Relaxed point defects in CaBe2N2 (I4/mcm)

Each is one defect in a periodic cell, named by the atoms that it adds and removes. Nearby atoms may have rearranged, and its site needn't be the most stable one. Unless it was free, the lattice is the bulk crystal's, which may come from another functional.

One N vacancy (Be32Ca16N31, net moment 1 μB), relaxed in r2SCAN:
79
Lattice="5.5339 5.5339 -6.8425 5.5339 5.5339 6.8425 5.5339 -5.5339 6.8425" pbc="T T T"
Ca 5.544 5.54 -5.129
Be 4.835 3.46 -3.457
N 6.467 3.7 -3.421
Be 7.596 4.829 -3.421
N 7.354 6.464 -3.436
Ca 2.808 2.705 -1.778
Ca 8.307 2.777 -1.713
Be 2.1 0.72 0
Be 7.625 0.715 0
N 3.733 0.908 0
N 9.288 0.987 0
N 6.481 1.835 0
Be 4.843 2.053 0
Be 10.45 2.15 0
Be 6.23 3.459 0
N 4.562 3.686 0
N 10.237 3.804 0
N 7.38 4.577 0
Be 9.021 4.867 0
Be 7.584 6.225 0
N 9.209 6.5 0
Be 10.354 7.61 0
N 10.135 9.248 0
Ca 5.555 -0.019 1.702
Ca 8.307 2.777 1.713
Ca 2.808 2.705 1.778
Ca 11.006 5.575 1.778
Be 4.831 -2.08 3.403
N 6.46 -1.841 3.358
N 3.697 -0.947 3.436
N 9.239 -0.947 3.372
Be 3.452 0.685 3.421
Be 8.986 0.685 3.375
N 7.354 0.938 3.372
N 4.588 1.821 3.421
N 10.118 1.817 3.416
Be 6.227 2.068 3.386
Be 11.755 2.064 3.439
Be 10.365 3.454 3.439
N 6.467 3.7 3.421
N 9.231 4.587 3.406
Be 7.596 4.829 3.421
Be 13.128 4.827 3.38
Be 8.986 6.219 3.421
N 7.354 6.464 3.436
N 10.122 7.355 3.421
Be 7.594 -0.707 3.463
Be 4.835 3.46 3.457
N 11.994 3.693 3.485
N 12.888 6.472 3.47
Be 11.761 7.601 3.457
Ca 5.472 0.041 5.064
Ca 11.029 -0.017 5.119
Ca 8.284 2.728 5.119
Ca 13.816 2.789 5.141
Ca 5.544 5.54 5.129
Ca 11.089 5.515 5.141
N 6.571 -3.598 6.843
Be 6.345 -1.956 6.843
Be 8.978 -0.718 6.843
Be 7.583 0.677 6.843
N 9.202 0.901 6.843
N 6.453 1.795 6.843
N 11.977 1.809 6.843
Be 10.347 2.047 6.843
Be 6.226 3.463 6.843
Be 11.752 3.452 6.843
N 10.11 3.676 6.843
N 7.344 4.614 6.843
N 12.904 4.603 6.843
Be 8.992 4.817 6.843
Be 14.55 4.858 6.843
Ca 13.816 2.789 8.544
Ca 11.029 -0.017 8.566
Ca 8.284 2.728 8.566
Be 11.755 2.064 10.246
N 9.239 -0.947 10.313
Be 8.986 0.685 10.31
N 10.118 1.817 10.269
